Relaxed surfaces of Sc3SbTe2 (Immm)

Miller indices refer to the conventional cell with roughly a = 4.2 Å, b = 5.9 Å, c = 12.6 Å. A slab's termination, or an adsorbate's site, needn't be the most stable one. Unless it was free, the lattice is the bulk crystal's, which may come from another functional.

A (010) slab (5 Sb, 15 Sc and 10 Te atoms), relaxed in r2SCAN+rVV10:
30
Lattice="4.1468 0 0 0 12.47 0 0 0 26.5919" pbc="T T F"
Te 2.073 2.086 7.17
Sb 2.073 6.235 7.24
Te 2.073 10.384 7.17
Sc 0 4.258 7.627
Sc 0 8.212 7.627
Sc 0 0 7.678
Sc 2.073 1.979 10.168
Sc 2.073 6.235 10.246
Sc 2.073 10.491 10.168
Te 0 4.119 10.424
Te 0 8.351 10.424
Sb 0 0 10.451
Sc 0 0 13.296
Te 2.073 2.105 13.296
Sc 0 4.252 13.296
Sb 2.073 6.235 13.296
Sc 0 8.218 13.296
Te 2.073 10.365 13.296
Sb 0 0 16.141
Te 0 4.119 16.168
Te 0 8.351 16.168
Sc 2.073 6.235 16.345
Sc 2.073 1.979 16.423
Sc 2.073 10.491 16.423
Sc 0 0 18.914
Sc 0 4.258 18.965
Sc 0 8.212 18.965
Te 2.073 2.086 19.421
Sb 2.073 6.235 19.351
Te 2.073 10.384 19.421

A (103) slab (5 Sb, 15 Sc and 10 Te atoms), relaxed in r2SCAN+rVV10:
30
Lattice="5.846 0 0 -2.923 8.8072 0 0 0 26.7888" pbc="T T F"
Sb 0 2.963 7.227
Te 2.923 5.909 7.349
Te 0 8.776 7.264
Sc 0 0.121 7.727
Sc 2.923 2.924 7.726
Sc 0 5.796 7.736
Sc 0 2.891 10.199
Sc 2.923 0.036 10.265
Sc 2.923 5.945 10.381
Sb 0 0.019 10.497
Te 2.923 2.975 10.55
Te 0 5.87 10.528
Sc 2.923 8.768 13.316
Te 2.923 0.044 13.413
Te 0 2.947 13.375
Sc 0 5.899 13.394
Sb 2.923 5.899 13.394
Sc 2.923 3.031 13.473
Te 0 0.016 16.239
Sb 2.923 2.972 16.292
Te 0 5.928 16.26
Sc 2.923 5.853 16.408
Sc 0 2.955 16.524
Sc 2.923 0.1 16.59
Sc 0 0.068 19.062
Sc 2.923 2.87 19.062
Sc 0 6.003 19.053
Te 2.923 5.89 19.439
Te 0 3.023 19.525
Sb 2.923 0.028 19.562

A (105) slab (5 Sb, 15 Sc and 10 Te atoms), relaxed in r2SCAN+rVV10 with the first 10 atoms held:
30
Lattice="5.846 0 0 -2.923 12.0976 0 0 0 24.9271" pbc="T T F"
Sc 2.923 9.222 10.95
Te 0 9.291 11.065
Te 0 0.009 11.724
Sc 2.923 0.078 11.84
Sc 0 2.873 12.464
Sb 2.923 2.873 12.464
Sc 2.923 5.668 13.087
Te 0 5.737 13.203
Te 2.923 8.553 13.862
Sc 0 8.622 13.977
Te 0 7.227 7.348
Sc 2.923 7.515 7.793
Sb 2.923 10.238 8.014
Sc 0 9.993 8.371
Te 2.923 0.819 8.754
Sc 0 0.761 9.082
Te 0 3.624 9.463
Sc 2.923 3.536 9.814
Sc 0 6.437 10.275
Sb 2.923 6.388 10.324
Sb 0 11.456 14.603
Sc 2.923 11.407 14.652
Sc 2.923 2.21 15.113
Te 0 2.122 15.464
Sc 0 4.986 15.845
Te 2.923 4.927 16.173
Sc 2.923 7.851 16.556
Sb 0 7.607 16.913
Sc 0 10.329 17.135
Te 2.923 10.617 17.579
